V5OsSi2 (P-4m2)

V5OsSi2 was built from V5RuSi2 (P-4m2; itself a constructed crystal) by replacing Ru by Os.

Our DFT code relaxed the cell in r2SCAN, with our DFT code's soft PAW datasets, plane waves to 500 eV, Gaussian smearing of 0.1 eV. That geometry also served for the hybrid HSE06 (our DFT code) and the hybrid HISS+SOC (our DFT code). A copy was also relaxed with PBEsol (our DFT code).

Computing times, on virtual CPUs of a shared AMD EPYC server
Method | k-points | One run
r2SCAN (our DFT code) | 9×9×9 | 68 s on 1 CPU
r2SCAN (GPAW) | 9×9×9 | not given
PBEsol (our DFT code) | 9×9×9 | 49 s on 1 CPU
r2SCAN-L (VASP) | 9×9×9 | not given
r2SCAN (our DFT code, second run) | 9×9×9 | 42 s on 1 CPU
HSE06 (our DFT code) | 7×7×7 | 90 s on 4 CPUs
HISS+SOC (our DFT code) | 7×7×7 | 2.6 min on 16 CPUs
RPA@r2SCAN (VASP) | n/a | not given
One run is the wall time to compute the 8-atom cell from scratch, at fixed geometry with those k-points, plus any analysis of its bands, orbitals and charges, which differs between methods. The RPA's time for a cell covers about twenty starts of its program, on the primitive cell and several k-meshes, which count as one run.

HSE06 tends to make a metal's bands too wide and its moments too large, so a GGA is often nearer to measurement. HISS+SOC tends to make a metal's bands too wide and its moments too large, so a GGA is often nearer to measurement. HISS is a doubly range-separated hybrid on PBE, with exact exchange only at middle range. The density of states is a broadened average over interpolated bands, and can be 20% or more from the value at the Fermi level itself.

data_V5OsSi2
_symmetry_space_group_name_H-M 'P-4m2'
_symmetry_Int_Tables_number 115
_cell_length_a 4.635
_cell_length_b 4.635
_cell_length_c 4.743
_cell_angle_alpha 90
_cell_angle_beta 90
_cell_angle_gamma 90
loop_
_atom_site_label
_atom_site_fract_x
_atom_site_fract_y
_atom_site_fract_z
Si1 0.5 0 0.2414
V1 0 0 0
V2 0.2506 0.5 0.2495
Os1 0 0 0.5

Property | Method and value
Formation energy (eV/atom) | r2SCAN gives −0.622, PBEsol gives −0.617
Volume per atom (Å³) | r2SCAN gives 12.74, PBEsol gives 12.56
Bulk modulus (GPa) | PBEsol gives 241
Density of states at E_F (states/eV per atom) | r2SCAN gives 0.46, HSE06 gives 0.34, PBEsol gives 0.49, HISS+SOC gives 0.33
Shear modulus (GPa) | PBEsol gives 145
Debye temperature from elasticity (K) | PBEsol gives 595
Highest phonon at Γ (cm⁻¹) | PBEsol gives 392

It has no band gap in r2SCAN, and the states at the Fermi level are mainly V d. It has none in HSE06 or HISS+SOC either.

At 0 K, PBEsol finds no imaginary vibration at the zone centre. The RPA's numerical error is about 5 meV per atom in a crystal with a clear gap and 15 in one without, or at times three times that, so it doesn't resolve smaller differences. In RPA@r2SCAN (VASP), at the r2SCAN geometry, this crystal's formation energy from the elements is −0.525 eV/atom.